Relaxed point defects in B4C (R-3m)

Each is one defect in a periodic cell, named by the atoms that it adds and removes. Nearby atoms may have rearranged, and its site needn't be the most stable one. Unless it was free, the lattice is the bulk crystal's, which may come from another functional.

One B vacancy (B95C24, charge +1, atomic moments summing to 1.4 μB), loosely relaxed in r2SCAN:
119
Lattice="-5.6324 3.2519 8.0507 -5.6324 -3.2519 -8.0507 0 -6.5037 8.0507" pbc="T T T"
B -5.638 -4.308 -6.669
B -6.542 -2.73 -6.679
B -4.721 -2.731 -6.669
B -5.625 -4.873 -3.679
B -7.026 -2.446 -3.719
B -4.225 -2.442 -3.707
C -5.626 -3.253 -3.342
B -8.435 -2.679 -2.673
B -9.353 -1.105 -2.657
B -7.529 -1.102 -2.658
B -3.727 -1.101 -2.652
B -5.622 -7.571 -2.636
B -6.513 -5.997 -2.578
B -4.703 -5.98 -2.636
B -2.814 -2.678 -2.647
B -1.904 -1.103 -2.645
C -5.626 -3.242 -2.019
C -5.639 -3.248 -0.69
B -4.234 -4.057 -0.315
B -7.062 -3.958 -0.331
B -5.635 -1.63 -0.32
B -5.632 -8.129 0.305
B -4.232 -5.696 0.299
B -8.492 -3.2 0.304
B -2.818 -3.241 0.322
B -9.857 -0.816 0.316
B -7.05 -0.815 0.316
B -4.22 -0.818 0.312
B -1.418 -0.818 0.32
C -5.445 -6.616 0.727
C -8.459 -1.607 0.693
C -2.821 -1.625 0.687
B -2.81 -5.931 1.383
B -9.348 -4.356 1.361
B -7.562 -4.278 1.352
B -3.726 -4.35 1.373
B -1.906 -4.345 1.382
B -5.632 -1.052 1.37
B -6.546 0.526 1.375
B -4.721 0.524 1.37
C -5.664 -6.489 1.995
C -8.456 -1.609 2.022
C -2.809 -1.631 2.013
B -6.52 -3.793 2.629
B -4.713 -3.781 2.644
B -5.626 -2.201 2.637
C -5.632 -6.502 3.34
C -8.447 -1.627 3.346
C -2.803 -1.634 3.342
B -7.015 -7.311 3.708
B -4.237 -7.308 3.723
B -5.628 -4.9 3.704
B -9.843 -2.437 3.724
B -7.045 -2.441 3.695
B -4.213 -2.435 3.697
B -1.415 -2.434 3.746
B -8.449 -0.006 3.711
B -2.809 -0.014 3.696
B -8.436 -6.493 4.332
B -2.816 -6.501 4.345
B -7.043 -4.077 4.333
B -4.216 -4.072 4.331
B -5.63 -1.617 4.327
B -7.036 0.809 4.342
B -4.226 0.804 4.324
B -9.841 -4.077 4.359
B -1.409 -4.076 4.368
C -8.437 -4.885 4.711
C -2.816 -4.882 4.707
C -5.626 -0.002 4.7
B -5.629 -4.307 5.392
B -6.542 -2.727 5.391
B -4.72 -2.729 5.377
C -8.441 -4.884 6.04
C -2.823 -4.891 6.03
C -5.641 0.008 6.027
B -6.546 -7.031 6.673
B -4.723 -7.031 6.672
B -5.635 -5.449 6.672
B -9.343 -2.152 6.671
B -7.531 -2.149 6.67
B -3.769 -2.143 6.675
B -1.956 -2.134 6.704
B -8.449 -0.572 6.676
B -2.841 -0.56 6.684
C -8.451 -4.877 7.365
C -2.82 -4.879 7.358
C -5.644 0.008 7.357
B -9.85 -5.697 7.726
B -7.05 -5.686 7.735
B -4.223 -5.688 7.732
B -1.419 -5.687 7.735
B -8.439 -3.258 7.725
B -2.919 -3.287 7.702
B -7.037 -0.803 7.735
B -4.255 -0.795 7.727
B -5.638 1.617 7.733
B -4.285 -2.433 8.347
B -5.637 -4.872 8.368
B -7.038 -2.441 8.365
C -5.653 -3.258 8.748
B -2.864 -2.688 9.387
C -5.649 -3.257 10.077
B -9.365 -5.403 10.703
B -7.538 -5.405 10.702
B -3.719 -5.408 10.686
B -1.893 -5.411 10.695
B -8.454 -3.825 10.705
B -2.782 -3.841 10.676
B -6.54 -0.531 10.72
B -4.707 -0.537 10.73
B -5.628 1.049 10.72
C -5.628 -3.253 11.401
B -4.22 -4.058 11.745
B -7.036 -4.062 11.764
B -5.628 -1.64 11.775
B -6.548 -3.781 14.726
B -4.72 -3.786 14.722
B -5.628 -2.216 14.725

One B vacancy (B95C24, charge +3), relaxed in r2SCAN:
119
Lattice="-5.6324 3.2519 8.0507 -5.6324 -3.2519 -8.0507 0 -6.5037 8.0507" pbc="T T T"
B -5.615 -4.324 -6.686
B -6.532 -2.725 -6.668
B -5.638 -4.868 -3.711
B -7.048 -2.448 -3.709
B -4.276 -2.429 -3.65
C -5.655 -3.253 -3.331
B -5.627 -7.554 -2.657
B -6.545 -5.975 -2.652
B -4.717 -5.979 -2.657
B -8.462 -2.685 -2.653
B -9.365 -1.098 -2.656
B -7.548 -1.1 -2.653
B -2.835 -2.65 -2.612
B -3.758 -1.081 -2.626
B -1.941 -1.097 -2.608
C -5.649 -3.268 -2.001
C -5.623 -3.262 -0.677
B -7.035 -4.066 -0.317
B -4.227 -4.072 -0.316
B -5.625 -1.656 -0.324
B -5.617 -8.114 0.307
B -7.036 -5.695 0.313
B -4.228 -5.711 0.304
B -8.447 -3.251 0.313
B -2.797 -3.244 0.317
B -7.06 -0.856 0.296
B -9.839 -0.831 0.308
B -4.191 -0.834 0.317
B -1.401 -0.833 0.317
C -5.624 -6.506 0.678
C -8.443 -1.635 0.688
C -2.801 -1.633 0.691
B -6.377 0.426 1.201
B -8.449 -5.929 1.371
B -7.536 -4.354 1.374
B -3.72 -4.36 1.384
B -1.878 -4.351 1.364
B -9.363 -4.349 1.368
B -5.614 -1.087 1.375
B -10.321 0.514 1.351
B -4.685 0.525 1.379
C -5.652 -6.488 2
C -8.451 -1.618 2.014
C -2.805 -1.633 2.024
B -6.551 -3.778 2.646
B -4.719 -3.777 2.648
B -3.865 -8.646 2.719
B -2.903 -6.944 2.722
B -5.627 -2.213 2.655
C -5.653 -6.493 3.333
C -8.439 -1.59 3.345
C -2.817 -1.625 3.345
B -7.044 -7.309 3.709
B -4.274 -7.287 3.736
B -5.641 -4.879 3.707
B -9.855 -2.432 3.708
B -7.049 -2.43 3.705
B -4.216 -2.429 3.712
B -1.416 -2.433 3.709
B -2.821 -0.012 3.707
B -8.514 -0.048 3.799
B -8.455 -6.491 4.335
B -9.85 -4.07 4.34
B -7.053 -4.064 4.336
B -4.223 -4.058 4.344
B -1.417 -4.064 4.34
B -5.636 -1.61 4.339
B -7.073 0.833 4.342
B -4.24 0.807 4.336
B -2.853 -6.456 4.403
C -8.45 -4.878 4.7
C -2.826 -4.85 4.723
C -5.68 0.027 4.653
B -5.638 -4.293 5.396
B -6.548 -2.721 5.395
B -4.72 -2.713 5.4
C -8.445 -4.879 6.02
C -5.654 0.009 5.99
C -2.813 -4.849 6.052
B -6.546 -7.039 6.668
B -4.735 -7.019 6.699
B -5.625 -5.445 6.671
B -9.36 -2.164 6.673
B -7.528 -2.166 6.67
B -3.728 -2.15 6.67
B -1.902 -2.154 6.671
B -8.444 -0.609 6.674
B -2.815 -0.574 6.673
C -5.626 -0.002 7.32
C -8.438 -4.883 7.355
C -2.803 -4.882 7.377
B -9.833 -5.684 7.724
B -7.062 -5.677 7.72
B -4.197 -5.68 7.732
B -1.4 -5.679 7.736
B -8.439 -3.275 7.723
B -2.814 -3.257 7.732
B -7.016 -0.812 7.717
B -4.226 -0.807 7.723
B -5.616 1.605 7.717
B -5.609 -4.84 8.351
B -7.015 -2.444 8.357
B -4.223 -2.437 8.362
C -5.622 -3.252 8.737
B -8.418 -2.693 9.401
C -5.641 -3.253 10.062
B -3.716 -5.402 10.703
B -1.904 -5.407 10.698
B -2.818 -3.824 10.694
B -6.543 -0.524 10.698
B -4.714 -0.53 10.696
B -5.634 1.05 10.699
C -5.659 -3.28 11.394
B -4.233 -4.062 11.753
B -5.636 -1.629 11.759
B -7.024 -3.968 11.874
B -6.508 -3.762 14.726
B -4.703 -3.778 14.723
B -5.621 -2.192 14.725

One B vacancy (B95C24, charge -3), relaxed in r2SCAN:
119
Lattice="-5.6324 3.2519 8.0507 -5.6324 -3.2519 -8.0507 0 -6.5037 8.0507" pbc="T T T"
B -5.631 -4.31 -6.674
B -6.539 -2.723 -6.679
B -4.718 -2.742 -6.676
B -5.638 -4.865 -3.692
B -7.035 -2.437 -3.712
B -4.233 -2.441 -3.706
C -5.634 -3.247 -3.328
B -8.452 -2.682 -2.655
B -2.812 -2.68 -2.655
B -9.363 -1.108 -2.65
B -7.54 -1.1 -2.657
B -3.72 -1.104 -2.652
B -1.899 -1.105 -2.656
B -5.636 -7.556 -2.644
B -6.551 -5.977 -2.611
B -4.724 -5.976 -2.643
C -5.64 -3.226 -1.988
C -5.629 -3.245 -0.669
B -7.07 -4.065 -0.317
B -4.235 -4.058 -0.319
B -5.638 -1.632 -0.315
B -5.626 -8.131 0.307
B -4.223 -5.698 0.304
B -8.458 -3.229 0.283
B -2.822 -3.247 0.319
B -9.85 -0.829 0.319
B -7.055 -0.813 0.308
B -4.228 -0.81 0.316
B -1.414 -0.813 0.319
C -5.422 -6.63 0.735
C -8.448 -1.624 0.657
C -2.822 -1.622 0.69
B -8.47 -5.933 1.358
B -2.804 -5.925 1.374
B -9.359 -4.355 1.364
B -7.543 -4.351 1.353
B -3.729 -4.36 1.373
B -1.901 -4.351 1.377
B -5.643 -1.045 1.373
B -6.55 0.531 1.373
B -4.729 0.533 1.374
C -5.647 -6.496 1.972
C -8.432 -1.7 1.99
C -2.818 -1.626 2.017
B -6.562 -3.787 2.636
B -4.73 -3.789 2.649
B -5.641 -2.205 2.648
C -5.63 -6.507 3.346
C -8.448 -1.629 3.329
C -2.817 -1.627 3.342
B -7.025 -7.29 3.709
B -4.253 -7.299 3.722
B -5.647 -4.906 3.709
B -9.851 -2.433 3.717
B -7.052 -2.433 3.711
B -4.229 -2.442 3.703
B -1.411 -2.439 3.727
B -8.452 -0.014 3.703
B -2.817 0.003 3.704
B -8.453 -6.501 4.34
B -2.818 -6.497 4.342
B -9.858 -4.065 4.342
B -7.045 -4.066 4.337
B -4.225 -4.075 4.337
B -5.635 -1.618 4.337
B -7.032 0.806 4.34
B -4.233 0.807 4.338
B -1.423 -4.072 4.356
C -8.453 -4.877 4.713
C -2.821 -4.883 4.718
C -5.629 -0.004 4.708
B -5.635 -4.301 5.393
B -6.543 -2.721 5.397
B -4.717 -2.721 5.395
C -8.453 -4.875 6.038
C -5.617 -0.016 6.045
C -2.846 -4.887 6.058
B -3.704 -2.146 6.645
B -2.813 -0.591 6.649
B -6.544 -7.027 6.672
B -4.72 -7.03 6.675
B -5.633 -5.451 6.673
B -9.355 -2.143 6.673
B -7.533 -2.142 6.676
B -1.916 -2.144 6.724
B -8.446 -0.569 6.676
C -8.453 -4.875 7.366
C -2.82 -4.882 7.376
C -5.65 0.008 7.373
B -9.855 -5.705 7.733
B -7.046 -5.685 7.73
B -4.22 -5.679 7.736
B -1.417 -5.681 7.732
B -8.437 -3.247 7.73
B -2.823 -3.223 7.745
B -7.037 -0.802 7.739
B -4.243 -0.801 7.732
B -5.638 1.613 7.738
B -4.253 -2.444 8.328
B -5.638 -4.861 8.361
B -7.027 -2.441 8.368
C -5.636 -3.246 8.699
C -5.536 -3.217 10.035
B -9.367 -5.401 10.705
B -7.545 -5.4 10.7
B -3.73 -5.396 10.701
B -1.902 -5.391 10.701
B -8.454 -3.825 10.704
B -2.826 -3.809 10.69
B -6.546 -0.529 10.714
B -4.72 -0.525 10.704
B -5.634 1.054 10.716
C -5.627 -3.254 11.376
B -7.029 -4.056 11.752
B -4.237 -4.058 11.768
B -5.632 -1.637 11.765
B -6.549 -3.784 14.727
B -4.727 -3.791 14.729
B -5.636 -2.213 14.726

One B vacancy (B95C24, charge +2, atomic moments summing to 0.7 μB), loosely relaxed in r2SCAN:
119
Lattice="-5.6324 3.2519 8.0507 -5.6324 -3.2519 -8.0507 0 -6.5037 8.0507" pbc="T T T"
B -5.636 -4.307 -6.67
B -6.538 -2.731 -6.68
B -4.717 -2.733 -6.667
B -5.623 -4.871 -3.681
B -7.023 -2.443 -3.72
B -4.22 -2.444 -3.706
C -5.626 -3.251 -3.342
B -8.432 -2.667 -2.677
B -9.354 -1.102 -2.658
B -7.527 -1.099 -2.657
B -3.722 -1.105 -2.652
B -5.622 -7.57 -2.637
B -6.514 -5.996 -2.59
B -4.704 -5.981 -2.636
B -2.814 -2.68 -2.644
B -1.904 -1.104 -2.641
C -5.627 -3.253 -2.023
C -5.655 -3.259 -0.689
B -7.067 -3.97 -0.363
B -4.234 -4.063 -0.313
B -5.63 -1.634 -0.318
B -5.624 -8.131 0.306
B -4.23 -5.702 0.296
B -8.495 -3.203 0.319
B -2.818 -3.243 0.322
B -9.852 -0.818 0.313
B -7.044 -0.817 0.314
B -4.212 -0.821 0.315
B -1.417 -0.819 0.319
C -5.441 -6.621 0.727
C -8.451 -1.61 0.692
C -2.817 -1.627 0.687
B -2.809 -5.938 1.381
B -3.724 -4.354 1.37
B -9.393 -4.33 1.358
B -7.625 -4.291 1.404
B -1.908 -4.348 1.381
B -5.628 -1.053 1.37
B -6.542 0.525 1.373
B -4.72 0.523 1.372
C -5.655 -6.497 1.992
C -8.452 -1.605 2.023
C -2.808 -1.631 2.011
B -6.507 -3.804 2.625
B -4.71 -3.788 2.642
B -5.62 -2.207 2.634
C -5.627 -6.506 3.339
C -8.446 -1.631 3.346
C -2.804 -1.633 3.341
B -7.01 -7.31 3.709
B -4.237 -7.311 3.729
B -5.624 -4.91 3.706
B -9.843 -2.435 3.725
B -7.045 -2.443 3.693
B -4.207 -2.44 3.696
B -1.42 -2.429 3.743
B -8.446 -0.009 3.713
B -2.806 -0.015 3.694
B -8.433 -6.489 4.334
B -2.813 -6.507 4.346
B -7.044 -4.085 4.332
B -4.215 -4.079 4.331
B -5.626 -1.619 4.325
B -7.034 0.806 4.344
B -4.227 0.802 4.321
B -9.842 -4.076 4.359
B -1.41 -4.078 4.366
C -8.439 -4.884 4.71
C -2.817 -4.887 4.711
C -5.623 -0.007 4.697
B -5.628 -4.313 5.392
B -6.542 -2.731 5.388
B -4.724 -2.743 5.375
C -8.439 -4.885 6.04
C -2.805 -4.879 6.03
C -5.649 0.012 6.023
B -6.536 -7.034 6.672
B -4.715 -7.031 6.675
B -5.626 -5.452 6.672
B -9.343 -2.155 6.669
B -7.534 -2.153 6.666
B -3.768 -2.112 6.666
B -1.979 -2.107 6.651
B -8.45 -0.574 6.674
B -2.873 -0.562 6.67
C -8.446 -4.881 7.364
C -2.806 -4.848 7.367
C -5.651 0.012 7.354
B -9.844 -5.698 7.726
B -7.046 -5.687 7.734
B -4.214 -5.684 7.735
B -1.411 -5.686 7.738
B -8.437 -3.263 7.723
B -2.91 -3.272 7.687
B -7.038 -0.805 7.733
B -4.27 -0.784 7.73
B -5.637 1.619 7.731
B -5.633 -4.873 8.366
B -7.036 -2.447 8.36
B -4.287 -2.423 8.369
C -5.65 -3.263 8.749
B -2.904 -2.631 9.457
C -5.654 -3.261 10.079
B -9.361 -5.406 10.704
B -7.537 -5.407 10.705
B -3.716 -5.41 10.686
B -1.889 -5.41 10.694
B -8.452 -3.826 10.705
B -2.777 -3.846 10.679
B -6.546 -0.531 10.719
B -4.726 -0.526 10.737
B -5.631 1.054 10.719
C -5.628 -3.252 11.402
B -4.223 -4.059 11.745
B -7.032 -4.063 11.767
B -5.63 -1.641 11.776
B -6.546 -3.778 14.725
B -4.719 -3.783 14.719
B -5.625 -2.214 14.726

One B vacancy (B95C24, charge -2, atomic moments summing to 0.6 μB), relaxed in r2SCAN:
119
Lattice="-5.6324 3.2519 8.0507 -5.6324 -3.2519 -8.0507 0 -6.5037 8.0507" pbc="T T T"
B -5.633 -4.311 -6.674
B -6.539 -2.725 -6.679
B -4.721 -2.739 -6.676
B -5.635 -4.868 -3.687
B -7.033 -2.437 -3.716
B -4.233 -2.44 -3.705
C -5.633 -3.249 -3.333
B -8.45 -2.684 -2.661
B -9.362 -1.106 -2.656
B -7.54 -1.1 -2.659
B -3.723 -1.103 -2.65
B -1.902 -1.103 -2.65
B -5.631 -7.562 -2.641
B -6.537 -5.984 -2.592
B -4.716 -5.977 -2.64
B -2.813 -2.678 -2.649
C -5.637 -3.228 -1.997
C -5.624 -3.241 -0.679
B -4.234 -4.058 -0.318
B -7.065 -4.026 -0.314
B -5.64 -1.631 -0.318
B -5.63 -8.13 0.307
B -4.225 -5.696 0.306
B -8.467 -3.22 0.285
B -2.821 -3.245 0.321
B -9.856 -0.825 0.318
B -7.055 -0.814 0.312
B -4.229 -0.813 0.314
B -1.415 -0.814 0.319
C -5.424 -6.628 0.738
C -8.456 -1.616 0.675
C -2.824 -1.622 0.689
B -7.513 -4.325 1.32
B -2.806 -5.924 1.376
B -9.327 -4.37 1.367
B -3.728 -4.358 1.374
B -1.9 -4.348 1.379
B -5.641 -1.049 1.371
B -6.551 0.529 1.375
B -4.726 0.53 1.372
C -5.638 -6.501 1.977
C -8.448 -1.647 2.003
C -2.815 -1.627 2.016
B -6.552 -3.791 2.632
B -4.726 -3.787 2.649
B -5.637 -2.205 2.644
C -8.451 -1.626 3.335
C -2.811 -1.629 3.341
C -5.625 -6.507 3.35
B -7.019 -7.29 3.708
B -4.254 -7.299 3.725
B -5.645 -4.907 3.708
B -9.851 -2.435 3.718
B -7.05 -2.436 3.703
B -4.225 -2.439 3.702
B -1.411 -2.437 3.736
B -8.453 -0.008 3.708
B -2.814 -0.001 3.7
B -8.448 -6.499 4.334
B -2.821 -6.496 4.345
B -9.851 -4.069 4.348
B -7.045 -4.067 4.336
B -4.225 -4.072 4.335
B -5.635 -1.617 4.332
B -7.034 0.807 4.343
B -4.23 0.808 4.331
B -1.419 -4.071 4.361
C -8.448 -4.88 4.713
C -2.82 -4.879 4.714
C -5.63 -0.001 4.704
B -5.636 -4.3 5.392
B -6.543 -2.72 5.395
B -4.719 -2.718 5.389
C -8.45 -4.878 6.039
C -2.844 -4.888 6.048
C -5.629 -0.005 6.037
B -6.55 -7.028 6.672
B -4.725 -7.029 6.674
B -5.636 -5.449 6.673
B -3.735 -2.157 6.665
B -9.352 -2.144 6.677
B -7.532 -2.143 6.675
B -8.447 -0.57 6.678
B -2.81 -0.569 6.671
B -1.911 -2.156 6.755
C -8.454 -4.874 7.366
C -2.826 -4.895 7.366
C -5.645 0.006 7.365
B -9.857 -5.702 7.732
B -7.049 -5.685 7.732
B -4.225 -5.684 7.733
B -1.419 -5.683 7.733
B -2.859 -3.254 7.725
B -8.438 -3.248 7.732
B -7.035 -0.801 7.736
B -4.24 -0.803 7.726
B -5.638 1.613 7.734
B -4.255 -2.444 8.328
B -5.639 -4.867 8.365
B -7.031 -2.436 8.369
C -5.644 -3.251 8.725
B -2.82 -2.708 9.364
C -5.615 -3.241 10.054
B -9.369 -5.399 10.706
B -7.545 -5.401 10.702
B -3.725 -5.399 10.693
B -1.897 -5.396 10.699
B -8.458 -3.823 10.707
B -2.803 -3.815 10.678
B -6.541 -0.528 10.715
B -4.705 -0.536 10.708
B -5.631 1.049 10.716
C -5.633 -3.251 11.386
B -7.038 -4.059 11.759
B -4.228 -4.057 11.751
B -5.632 -1.634 11.767
B -6.549 -3.783 14.728
B -4.725 -3.788 14.724
B -5.637 -2.213 14.728

One C vacancy (B96C23, charge -2), loosely relaxed in r2SCAN:
119
Lattice="-5.6324 3.2519 8.0507 -5.6324 -3.2519 -8.0507 0 -6.5037 8.0507" pbc="T T T"
B -5.634 -4.302 -6.65
B -6.544 -2.726 -6.649
B -4.723 -2.725 -6.648
B -5.632 -5.408 -5.337
B -7.502 -2.172 -5.337
B -3.763 -2.173 -5.339
B -5.632 -4.779 -3.561
B -6.96 -2.488 -3.562
B -4.307 -2.491 -3.565
C -5.633 -3.25 -3.006
B -5.634 -7.559 -2.636
B -6.548 -5.984 -2.628
B -4.718 -5.985 -2.627
B -8.459 -2.676 -2.628
B -2.808 -2.677 -2.628
B -9.366 -1.097 -2.637
B -7.544 -1.092 -2.627
B -3.724 -1.095 -2.629
B -1.902 -1.097 -2.634
C -5.635 -3.25 -0.993
B -6.96 -4.014 -0.44
B -4.307 -4.012 -0.44
B -5.632 -1.721 -0.441
B -5.633 -8.119 0.341
B -7.027 -5.668 0.297
B -4.241 -5.667 0.297
B -8.421 -3.249 0.298
B -2.845 -3.249 0.299
B -9.85 -0.817 0.34
B -7.029 -0.838 0.295
B -4.237 -0.837 0.298
B -1.417 -0.818 0.339
C -5.633 -6.497 0.695
C -8.445 -1.629 0.695
C -2.822 -1.629 0.695
B -7.501 -4.33 1.334
B -3.765 -4.33 1.334
B -5.633 -1.092 1.333
B -8.431 -5.919 1.38
B -2.837 -5.92 1.38
B -9.344 -4.339 1.38
B -1.923 -4.339 1.382
B -6.549 0.506 1.379
B -4.719 0.507 1.381
C -5.633 -6.503 2.024
C -8.449 -1.625 2.023
C -2.817 -1.625 2.024
B -6.545 -3.777 2.644
B -4.723 -3.777 2.646
B -5.633 -2.201 2.644
C -5.633 -6.509 3.352
C -8.454 -1.621 3.351
C -2.812 -1.621 3.352
B -4.24 -7.34 3.749
B -5.634 -4.887 3.707
B -7.049 -2.432 3.706
B -4.217 -2.432 3.707
B -8.476 -0.002 3.748
B -2.79 -0.001 3.748
B -7.027 -7.338 3.75
B -9.869 -2.412 3.751
B -1.396 -2.411 3.75
B -7.048 -4.068 4.339
B -4.22 -4.069 4.34
B -5.633 -1.617 4.339
B -8.447 -6.501 4.354
B -2.821 -6.502 4.354
B -9.856 -4.063 4.353
B -1.412 -4.062 4.352
B -7.042 0.811 4.354
B -4.225 0.81 4.352
C -8.448 -4.876 4.721
C -2.819 -4.877 4.72
C -5.633 -0.002 4.722
B -5.634 -4.301 5.4
B -6.545 -2.725 5.399
B -4.722 -2.725 5.4
C -8.449 -4.877 6.049
C -2.817 -4.877 6.048
C -5.633 0.001 6.049
B -6.547 -7.022 6.673
B -4.717 -7.02 6.675
B -5.632 -5.447 6.681
B -9.356 -2.156 6.674
B -7.534 -2.153 6.683
B -3.733 -2.154 6.681
B -1.912 -2.158 6.675
B -8.441 -0.574 6.676
B -2.826 -0.575 6.675
C -8.451 -4.877 7.377
C -2.815 -4.878 7.376
C -5.633 0.004 7.377
B -7.043 -5.691 7.742
B -4.223 -5.69 7.745
B -8.454 -3.252 7.744
B -2.815 -3.253 7.744
B -7.042 -0.808 7.745
B -4.224 -0.809 7.744
B -9.852 -5.685 7.759
B -1.415 -5.685 7.758
B -5.633 1.62 7.757
B -5.634 -4.873 8.381
B -7.042 -2.44 8.381
B -4.226 -2.44 8.38
C -5.634 -3.249 8.749
C -5.634 -3.25 10.075
B -7.553 -5.415 10.717
B -3.712 -5.415 10.716
B -8.468 -3.835 10.717
B -2.798 -3.834 10.717
B -6.548 -0.501 10.715
B -4.719 -0.503 10.717
C -5.633 -3.252 11.4
B -7.041 -4.062 11.769
B -4.226 -4.062 11.767
B -5.634 -1.627 11.766
B -6.544 -3.776 14.747
B -4.722 -3.776 14.749
B -5.633 -2.199 14.749

One interstitial B atom (B97C24, charge +1), loosely relaxed in r2SCAN:
121
Lattice="-5.6324 3.2519 8.0507 -5.6324 -3.2519 -8.0507 0 -6.5037 8.0507" pbc="T T T"
B -5.624 -4.294 -6.697
B -6.533 -2.725 -6.696
B -4.707 -2.718 -6.696
B -5.641 -4.87 -3.729
B -7.04 -2.449 -3.728
B -4.221 -2.438 -3.742
C -5.62 -3.245 -3.39
B -5.636 -7.543 -2.666
B -6.553 -5.966 -2.669
B -4.728 -5.975 -2.666
B -8.443 -2.692 -2.669
B -2.812 -2.674 -2.679
B -9.352 -1.109 -2.666
B -7.538 -1.107 -2.667
B -3.723 -1.098 -2.679
B -1.892 -1.092 -2.664
C -5.642 -3.257 -2.076
C -5.648 -3.26 -0.742
B -4.241 -4.04 -0.386
B -5.62 -1.652 -0.385
B -7.04 -4.062 -0.327
B -2.776 -3.163 0.219
B -4.129 -0.822 0.218
B -5.618 -8.114 0.297
B -7.041 -5.695 0.31
B -4.253 -5.662 0.302
B -8.453 -3.249 0.312
B -7.029 -0.853 0.303
B -9.836 -0.808 0.297
B -1.39 -0.804 0.28
C -2.709 -1.564 0.585
C -5.63 -6.49 0.675
C -8.435 -1.631 0.676
B -3.725 -4.268 1.312
B -1.895 -4.305 1.348
B -5.559 -1.089 1.311
B -4.676 0.511 1.348
B -8.451 -5.937 1.372
B -2.822 -5.892 1.381
B -9.368 -4.351 1.373
B -7.549 -4.359 1.369
B -6.515 0.505 1.38
B -4.423 -2.557 1.762
C -3.117 -1.801 1.926
C -5.639 -6.515 2
C -8.461 -1.626 2
B -6.632 -3.828 2.71
B -4.797 -3.824 2.759
B -5.708 -2.242 2.756
C -5.634 -6.512 3.33
C -8.457 -1.622 3.33
C -2.844 -1.642 3.332
B -7.04 -7.324 3.694
B -4.222 -7.312 3.685
B -5.676 -4.929 3.748
B -9.865 -2.431 3.694
B -7.105 -2.448 3.747
B -1.445 -2.4 3.687
B -2.803 -0.051 3.687
B -8.445 0 3.685
B -4.164 -2.402 3.867
B -8.454 -6.507 4.331
B -2.81 -6.493 4.327
B -9.862 -4.067 4.33
B -1.418 -4.051 4.327
B -7.029 0.814 4.327
B -4.217 0.796 4.327
B -7.092 -4.094 4.389
B -4.226 -4.082 4.396
B -5.647 -1.616 4.395
C -8.481 -4.897 4.735
C -2.818 -4.879 4.707
C -5.635 -0.001 4.708
B -5.655 -4.32 5.424
B -6.571 -2.736 5.424
B -4.765 -2.75 5.462
C -2.796 -4.88 6.035
C -5.626 0.02 6.036
C -8.466 -4.886 6.064
B -4.726 -7.027 6.629
B -8.449 -0.58 6.629
B -6.555 -7.028 6.657
B -5.639 -5.465 6.677
B -9.366 -2.161 6.657
B -7.553 -2.152 6.678
B -3.74 -2.157 6.693
B -1.911 -2.154 6.668
B -2.823 -0.577 6.668
C -8.421 -4.86 7.391
C -2.805 -4.875 7.358
C -5.626 0.009 7.358
B -9.836 -5.677 7.715
B -7.038 -5.703 7.748
B -4.208 -5.679 7.705
B -1.384 -5.678 7.712
B -2.818 -3.262 7.734
B -8.461 -3.243 7.748
B -7.025 -0.804 7.705
B -4.234 -0.808 7.735
B -5.611 1.64 7.711
B -5.619 -4.884 8.372
B -7.041 -2.425 8.372
B -4.237 -2.447 8.376
C -5.647 -3.26 8.741
C -5.633 -3.251 10.07
B -9.348 -5.396 10.671
B -7.521 -5.406 10.688
B -3.713 -5.425 10.691
B -1.9 -5.421 10.682
B -8.443 -3.811 10.687
B -2.818 -3.835 10.691
B -6.555 -0.502 10.69
B -4.729 -0.521 10.69
B -5.646 1.065 10.681
C -5.627 -3.247 11.391
B -7.027 -4.055 11.745
B -4.227 -4.073 11.747
B -5.641 -1.623 11.747
B -6.515 -3.761 14.703
B -4.699 -3.769 14.7
B -5.614 -2.185 14.7
